Relaxed structures from a DFT study of Si on In's site at the P core of the 90° Shockley partial in InP (F-43m)

They can include metastable forms and reference structures, such as a clean host or a free molecule. Learned potentials proposed many of the starting structures, and made any amorphous part.

The defect in the dipole's cell (In287P288Si, net moment 1 μB), relaxed in r2SCAN:
576
Lattice="20.4103 -20.5032 0.021 22.9027 20.5032 -0.0398 0 0 16.707" pbc="T T T"
P 11.415 -10.678 0.017
P 21.147 -7.259 0.005
P 28.294 -7.272 0.015
In 8.952 -6.37 0.013
In 23.555 -6.396 0.006
P 37.691 -3.932 -0.008
P 8.853 -3.814 0.013
In 3.963 -2.982 0.001
In 18.937 -2.986 0.003
P 19.352 -0.45 -0.002
In 8.183 0.404 0.034
P 36.883 2.941 -0.015
P 22.067 2.991 -0.001
In 17.374 3.901 0.001
In 24.485 3.862 -0.001
P 31.877 6.327 0.029
P 17.44 6.445 0.008
P 24.599 6.417 -0.001
In 34.298 7.238 -0.016
In 19.832 7.281 0
In 27.024 7.252 0.002
P 12.646 9.798 -0.01
P 19.841 9.832 0.003
P 27.056 9.815 -0.007
In 15.043 10.625 0.031
In 22.238 10.692 -0.01
In 29.475 10.677 0.002
P 22.183 13.249 -0.021
P 29.442 13.241 -0.019
In 17.394 14.025 -0.01
In 24.589 14.1 -0.026
P 3.533 -0.444 0.062
In 31.846 3.736 0.093
P 15.008 13.173 0.083
In 33.131 -3.037 0.193
In 14.539 0.598 0.199
P 33.911 -0.587 0.836
In 12.05 0.597 1.466
P 35.976 -0.628 1.709
P 12.757 -3.719 1.929
In 12.675 -6.298 2.029
P 30.015 -0.492 2.027
In 40.864 0.449 2.032
P 11.422 3.042 2.016
In 6.753 3.896 2.031
In 9.064 7.282 2.032
P 20.836 16.637 2.05
In 23.225 17.505 2.044
P 22.852 20.053 2.041
P 17.627 -17.507 2.08
In 20.037 -16.648 2.089
P 19.913 -14.094 2.09
P 27.081 -14.058 2.067
In 15.029 -13.266 2.092
In 22.319 -13.242 2.091
P 15.038 -10.687 2.09
P 22.285 -10.685 2.09
P 29.446 -10.676 2.082
In 31.847 -9.87 2.077
In 10.215 -9.768 2.11
In 17.466 -9.823 2.093
In 24.683 -9.824 2.095
P 17.522 -7.256 2.1
P 24.718 -7.269 2.094
P 31.821 -7.32 2.066
P 10.233 -7.18 2.099
In 19.949 -6.404 2.095
In 27.115 -6.427 2.101
P 27.224 -3.871 2.088
P 5.222 -3.82 2.102
P 20.12 -3.844 2.097
In 36.462 -3.142 2.067
In 22.551 -2.973 2.076
In 29.601 -3.016 2.052
In 7.646 -2.916 2.139
In 15.284 -2.926 2.063
P 15.899 -0.437 2.122
P 22.892 -0.427 2.089
In 4.784 0.428 2.127
In 18.271 0.427 2.116
In 25.308 0.46 2.058
P 4.391 2.975 2.068
P 18.503 2.983 2.09
P 25.696 2.995 2.083
In 35.541 3.721 2.066
In 28.165 3.795 2.071
In 13.783 3.946 2.052
In 20.896 3.853 2.095
P 35.506 6.317 2.061
P 21.004 6.41 2.091
P 28.245 6.369 2.082
P 13.837 6.482 2.087
In 30.676 7.225 2.12
In 16.244 7.263 2.097
In 23.405 7.278 2.089
P 16.244 9.809 2.116
P 23.437 9.837 2.082
P 30.708 9.809 2.089
In 18.636 10.66 2.093
In 25.85 10.69 2.081
P 18.585 13.212 2.089
P 25.813 13.253 2.068
In 20.972 14.082 2.071
In 28.23 14.123 2.072
In 34.211 -6.523 2.2
P 33.028 2.879 2.238
P 34.09 -3.982 2.33
P 7.237 -0.378 2.253
In 32.335 0.414 2.61
P 12.316 -0.417 3.857
P 39.567 -0.438 4.036
In 37.09 0.428 3.954
P 30.624 -4.06 4.134
In 11.648 -2.884 4.09
In 1.14 0.431 4.147
In 28.824 0.416 4.075
P 14.918 2.98 4.128
P 36.85 2.97 4.132
P 7.873 3.107 4.141
In 39.289 3.838 4.12
In 10.263 3.942 4.114
P 10.254 6.486 4.123
P 24.436 16.641 4.138
In 19.614 17.522 4.112
P 21.228 -17.522 4.176
In 23.628 -16.663 4.181
P 16.276 -14.105 4.174
P 23.506 -14.108 4.179
In 25.9 -13.254 4.174
In 18.697 -13.248 4.176
P 11.423 -10.68 4.19
P 18.677 -10.687 4.177
P 25.852 -10.701 4.179
In 28.247 -9.875 4.175
In 13.836 -9.767 4.169
In 21.09 -9.832 4.179
P 21.141 -7.273 4.179
P 28.247 -7.333 4.184
P 13.865 -7.182 4.151
In 30.654 -6.582 4.185
In 16.316 -6.364 4.184
In 23.544 -6.404 4.181
In 9.033 -6.239 4.191
P 37.67 -3.9 4.169
P 16.442 -3.801 4.192
P 23.694 -3.848 4.177
P 9.068 -3.633 4.198
In 3.938 -2.995 4.181
In 18.913 -2.968 4.183
In 26.094 -2.981 4.179
P 3.541 -0.451 4.172
P 26.433 -0.438 4.158
In 14.71 0.405 4.2
In 21.76 0.438 4.209
P 29.355 2.937 4.194
P 22.083 2.987 4.179
In 17.309 3.831 4.171
In 24.5 3.862 4.174
P 31.879 6.347 4.235
P 17.406 6.391 4.185
P 24.615 6.422 4.173
In 19.802 7.248 4.179
In 34.309 7.236 4.157
In 12.646 7.307 4.168
In 27.041 7.267 4.168
P 19.826 9.805 4.178
P 27.084 9.838 4.163
P 12.627 9.852 4.168
In 15.042 10.625 4.203
In 22.223 10.674 4.172
In 29.505 10.726 4.169
P 15.011 13.166 4.243
P 22.173 13.231 4.16
P 29.512 13.309 4.154
In 17.384 14.048 4.174
In 24.578 14.085 4.155
P 19.34 -0.433 4.251
In 31.849 3.768 4.322
In 8.359 0.588 4.381
In 32.914 -3.118 4.452
P 32.251 -0.634 5.098
In 10.843 0.591 5.655
P 30.191 -0.632 5.975
P 36.144 -0.499 6.098
In 40.82 0.43 6.131
In 29.592 -3.123 6.247
P 11.428 3.043 6.178
In 13.814 3.874 6.227
P 13.823 6.436 6.244
P 35.559 6.405 6.246
In 9.063 7.277 6.225
P 25.806 13.231 6.241
In 20.964 14.094 6.241
In 28.219 14.099 6.237
P 20.814 16.652 6.209
In 23.209 17.517 6.217
P 22.849 20.069 6.185
P 17.6 -17.52 6.251
In 20.018 -16.663 6.261
P 19.902 -14.105 6.267
P 27.08 -14.067 6.277
In 22.31 -13.253 6.268
In 15.074 -13.221 6.263
P 15.055 -10.654 6.254
P 22.276 -10.694 6.27
P 29.447 -10.678 6.266
In 31.847 -9.866 6.292
In 10.22 -9.767 6.278
In 17.481 -9.813 6.264
In 24.674 -9.831 6.264
P 17.534 -7.253 6.259
P 24.708 -7.277 6.27
P 31.834 -7.324 6.302
P 10.235 -7.18 6.276
In 19.957 -6.404 6.267
In 27.107 -6.449 6.272
In 12.676 -6.299 6.264
P 5.202 -3.85 6.259
P 27.2 -3.897 6.274
P 20.117 -3.849 6.265
P 12.75 -3.715 6.271
In 22.538 -2.975 6.272
In 36.496 -3.048 6.256
In 7.614 -2.924 6.263
In 15.259 -2.912 6.307
P 6.993 -0.435 6.315
P 22.95 -0.437 6.28
In 4.625 0.421 6.295
In 18.108 0.432 6.325
In 25.356 0.46 6.275
P 4.381 2.98 6.256
P 18.482 2.977 6.265
P 25.691 3.002 6.269
In 20.888 3.84 6.263
In 28.134 3.844 6.261
In 35.641 3.845 6.264
In 6.754 3.885 6.258
P 21 6.401 6.265
P 28.237 6.404 6.269
In 16.223 7.252 6.271
In 23.405 7.266 6.261
In 30.666 7.264 6.301
P 16.232 9.803 6.291
P 23.435 9.825 6.258
P 30.704 9.838 6.266
In 18.627 10.651 6.262
In 25.851 10.669 6.255
P 18.582 13.203 6.255
In 34.23 -6.527 6.355
P 34.175 -3.985 6.448
P 15.65 -0.373 6.425
P 33.222 2.941 6.411
In 33.864 0.466 6.762
P 10.573 -0.436 8.03
In 37.37 0.405 8.141
In 29.139 0.417 8.243
In 25.892 -13.203 8.349
In 28.273 -9.819 8.35
P 13.901 -7.227 8.329
P 37.672 -3.929 8.341
In 11.274 -2.904 8.26
P 39.752 -0.455 8.266
P 26.647 -0.433 8.285
In 1.108 0.424 8.348
In 21.768 0.439 8.349
P 36.88 2.936 8.331
P 7.931 2.982 8.324
P 29.399 2.961 8.327
P 14.996 3.115 8.336
In 10.29 3.898 8.278
In 39.293 3.853 8.314
P 10.251 6.447 8.306
In 12.646 7.272 8.336
In 34.309 7.253 8.34
In 22.235 10.694 8.343
P 29.443 13.242 8.336
P 22.179 13.251 8.33
In 17.384 14.027 8.342
In 24.587 14.099 8.327
P 24.449 16.656 8.305
In 19.624 17.49 8.311
P 21.216 -17.524 8.352
In 23.613 -16.661 8.359
P 16.282 -14.09 8.356
P 23.509 -14.1 8.357
In 18.702 -13.237 8.358
P 11.421 -10.667 8.372
P 18.677 -10.675 8.358
P 25.871 -10.653 8.353
In 13.847 -9.797 8.351
In 21.092 -9.822 8.358
P 21.142 -7.261 8.362
P 28.303 -7.264 8.36
In 8.953 -6.369 8.367
In 16.342 -6.392 8.355
In 23.55 -6.397 8.36
In 30.698 -6.419 8.385
P 30.768 -3.855 8.409
P 8.854 -3.813 8.367
P 16.501 -3.839 8.354
P 23.713 -3.837 8.365
In 3.96 -2.983 8.354
In 18.951 -2.985 8.368
In 26.119 -2.958 8.361
P 3.532 -0.444 8.416
P 19.364 -0.45 8.357
In 8.183 0.405 8.388
P 22.075 2.987 8.355
In 17.372 3.906 8.353
In 24.494 3.862 8.358
P 17.437 6.45 8.358
P 24.603 6.416 8.356
P 31.886 6.359 8.383
In 27.031 7.244 8.369
In 19.829 7.285 8.352
P 12.63 9.82 8.358
P 19.838 9.836 8.353
P 27.059 9.809 8.352
In 15.035 10.628 8.382
In 29.475 10.678 8.359
P 14.996 13.175 8.43
In 31.873 3.78 8.452
In 33.179 -3.082 8.606
In 14.535 0.601 8.553
P 33.959 -0.62 9.165
In 12.048 0.599 9.82
P 36.01 -0.634 10.056
P 12.757 -3.718 10.283
P 17.624 -17.507 10.433
In 20.035 -16.648 10.442
P 19.914 -14.093 10.444
P 27.082 -14.056 10.423
In 15.035 -13.261 10.447
In 22.32 -13.24 10.444
P 15.043 -10.682 10.445
P 22.288 -10.682 10.444
P 29.445 -10.672 10.436
In 17.47 -9.819 10.45
In 24.687 -9.82 10.445
P 24.726 -7.263 10.446
In 27.122 -6.418 10.44
In 12.675 -6.297 10.383
P 27.253 -3.862 10.45
In 36.489 -3.144 10.448
In 15.285 -2.925 10.415
P 30.099 -0.486 10.407
P 22.955 -0.425 10.431
In 25.397 0.444 10.371
In 40.851 0.447 10.381
P 4.391 2.977 10.422
P 11.421 3.043 10.369
P 18.503 2.986 10.44
P 25.716 2.987 10.433
In 35.546 3.729 10.418
In 6.753 3.898 10.385
In 13.782 3.948 10.403
In 20.896 3.857 10.443
P 35.515 6.324 10.414
P 21.003 6.413 10.442
P 13.836 6.483 10.436
In 9.064 7.286 10.387
In 16.243 7.266 10.449
In 23.405 7.279 10.443
P 23.436 9.839 10.435
P 30.709 9.811 10.446
In 18.634 10.662 10.444
In 25.85 10.689 10.435
P 18.582 13.215 10.438
P 25.812 13.252 10.42
In 20.969 14.085 10.422
In 28.229 14.123 10.426
P 20.831 16.641 10.398
In 23.221 17.507 10.394
P 22.843 20.055 10.393
In 31.842 -9.855 10.464
In 10.217 -9.767 10.466
P 17.529 -7.252 10.457
P 31.815 -7.303 10.491
P 10.234 -7.179 10.454
In 19.957 -6.399 10.454
P 5.22 -3.82 10.454
P 20.135 -3.839 10.469
In 22.57 -2.967 10.466
In 29.636 -3.004 10.524
In 7.645 -2.916 10.492
P 15.899 -0.436 10.472
In 4.782 0.429 10.482
In 18.27 0.429 10.466
In 28.187 3.774 10.467
P 28.255 6.353 10.451
In 30.681 7.227 10.483
P 16.242 9.811 10.465
In 34.221 -6.546 10.567
P 7.236 -0.378 10.606
P 33.046 2.897 10.577
P 34.132 -4.015 10.736
In 32.466 0.408 10.959
P 12.315 -0.418 12.209
In 37.08 0.425 12.317
In 11.645 -2.885 12.442
P 39.565 -0.436 12.394
P 21.228 -17.519 12.529
In 23.628 -16.659 12.535
P 16.279 -14.104 12.529
P 23.508 -14.103 12.533
In 18.7 -13.244 12.531
In 25.902 -13.247 12.529
P 11.423 -10.684 12.545
P 18.685 -10.683 12.532
P 25.857 -10.691 12.532
In 28.253 -9.869 12.53
In 13.836 -9.767 12.523
In 21.099 -9.825 12.534
P 21.158 -7.265 12.536
P 28.25 -7.321 12.532
P 13.865 -7.182 12.505
In 16.316 -6.362 12.538
In 23.563 -6.394 12.536
In 9.031 -6.24 12.545
P 37.695 -3.906 12.542
P 16.44 -3.798 12.547
In 3.936 -2.993 12.533
In 18.909 -2.963 12.538
P 3.537 -0.45 12.525
P 26.462 -0.427 12.512
In 28.896 0.326 12.51
In 1.134 0.432 12.499
In 14.709 0.404 12.55
In 21.777 0.442 12.536
P 14.918 2.978 12.476
P 22.084 2.99 12.526
P 36.848 2.969 12.487
P 7.873 3.106 12.495
In 17.307 3.833 12.521
In 39.288 3.837 12.475
In 10.263 3.941 12.468
In 24.503 3.856 12.519
P 17.406 6.392 12.536
P 24.617 6.417 12.523
P 10.254 6.484 12.476
In 19.801 7.25 12.529
In 34.309 7.23 12.511
In 12.65 7.295 12.523
In 27.042 7.264 12.524
P 12.639 9.837 12.528
P 19.826 9.806 12.528
P 27.083 9.836 12.517
In 22.223 10.676 12.523
In 29.504 10.724 12.525
P 22.172 13.234 12.511
P 29.51 13.307 12.508
In 17.394 14.044 12.533
In 24.577 14.088 12.506
P 24.434 16.644 12.488
In 19.631 17.527 12.472
In 30.635 -6.523 12.599
P 23.761 -3.84 12.559
P 9.066 -3.634 12.55
In 26.172 -2.963 12.552
P 19.352 -0.43 12.593
P 29.38 2.874 12.584
P 31.883 6.333 12.59
In 15.051 10.614 12.564
P 15.026 13.153 12.609
In 8.358 0.587 12.735
In 31.862 3.747 12.679
P 30.574 -3.957 12.753
In 32.97 -3.074 12.817
P 32.388 -0.642 13.309
In 10.842 0.59 14.008
P 30.068 -0.844 14.504
P 36.184 -0.497 14.489
In 40.815 0.432 14.49
P 11.429 3.04 14.531
P 22.847 20.071 14.54
P 17.602 -17.516 14.606
In 20.021 -16.658 14.615
P 19.909 -14.098 14.621
P 27.081 -14.065 14.63
In 15.073 -13.222 14.617
In 22.318 -13.24 14.622
P 15.056 -10.655 14.607
P 22.295 -10.676 14.624
P 29.45 -10.679 14.619
In 31.854 -9.881 14.644
In 10.217 -9.772 14.631
In 17.482 -9.812 14.617
In 24.695 -9.803 14.617
P 17.536 -7.252 14.612
P 10.233 -7.184 14.629
P 24.748 -7.237 14.626
In 19.96 -6.401 14.619
In 27.16 -6.415 14.628
In 12.673 -6.301 14.617
P 5.201 -3.85 14.612
P 20.12 -3.846 14.615
P 27.446 -3.818 14.64
P 12.744 -3.717 14.624
Si 29.611 -3.071 14.619
In 22.542 -2.973 14.619
In 36.517 -3.043 14.622
In 7.613 -2.924 14.616
P 22.93 -0.433 14.622
In 4.623 0.422 14.647
In 25.329 0.466 14.61
P 4.381 2.981 14.609
P 18.48 2.979 14.614
P 25.687 3.003 14.619
In 20.886 3.841 14.61
In 28.139 3.827 14.619
In 35.638 3.839 14.622
In 6.754 3.886 14.611
In 13.817 3.863 14.58
P 13.831 6.421 14.595
P 20.998 6.401 14.616
P 28.237 6.391 14.621
P 35.559 6.4 14.601
In 16.228 7.245 14.627
In 9.065 7.275 14.578
In 23.403 7.264 14.61
P 16.241 9.795 14.65
P 23.434 9.824 14.608
P 30.703 9.827 14.62
In 18.634 10.647 14.618
In 25.848 10.673 14.604
P 18.592 13.199 14.612
P 25.804 13.235 14.592
In 20.971 14.094 14.596
In 28.218 14.1 14.59
P 20.826 16.653 14.568
In 23.217 17.52 14.573
P 31.854 -7.338 14.655
In 34.247 -6.529 14.716
In 15.251 -2.911 14.657
P 6.991 -0.436 14.668
In 18.11 0.434 14.668
In 30.667 7.25 14.654
P 34.2 -3.991 14.81
P 15.651 -0.372 14.774
P 33.226 2.923 14.769
In 33.869 0.436 15.067
P 10.573 -0.436 16.384
P 30.671 -3.805 16.534
In 37.379 0.412 16.529
In 11.272 -2.904 16.614
P 39.76 -0.453 16.633
In 28.978 0.337 16.575
In 10.29 3.894 16.631
P 21.217 -17.523 16.705
In 23.614 -16.66 16.712
P 16.283 -14.088 16.71
P 23.51 -14.099 16.71
In 18.704 -13.235 16.711
In 25.892 -13.203 16.701
P 18.68 -10.673 16.71
P 25.87 -10.651 16.708
In 13.841 -9.804 16.703
In 21.095 -9.82 16.71
In 28.273 -9.83 16.704
P 13.896 -7.233 16.681
In 16.337 -6.395 16.705
In 30.673 -6.412 16.689
P 16.49 -3.841 16.703
P 23.744 -3.839 16.69
In 26.15 -2.947 16.697
P 26.505 -0.417 16.685
In 1.11 0.425 16.701
In 21.751 0.445 16.694
P 29.373 2.892 16.672
P 7.931 2.981 16.677
P 14.997 3.112 16.693
In 39.295 3.856 16.67
P 10.253 6.443 16.659
In 12.653 7.253 16.685
P 24.452 16.657 16.661
In 19.637 17.493 16.67
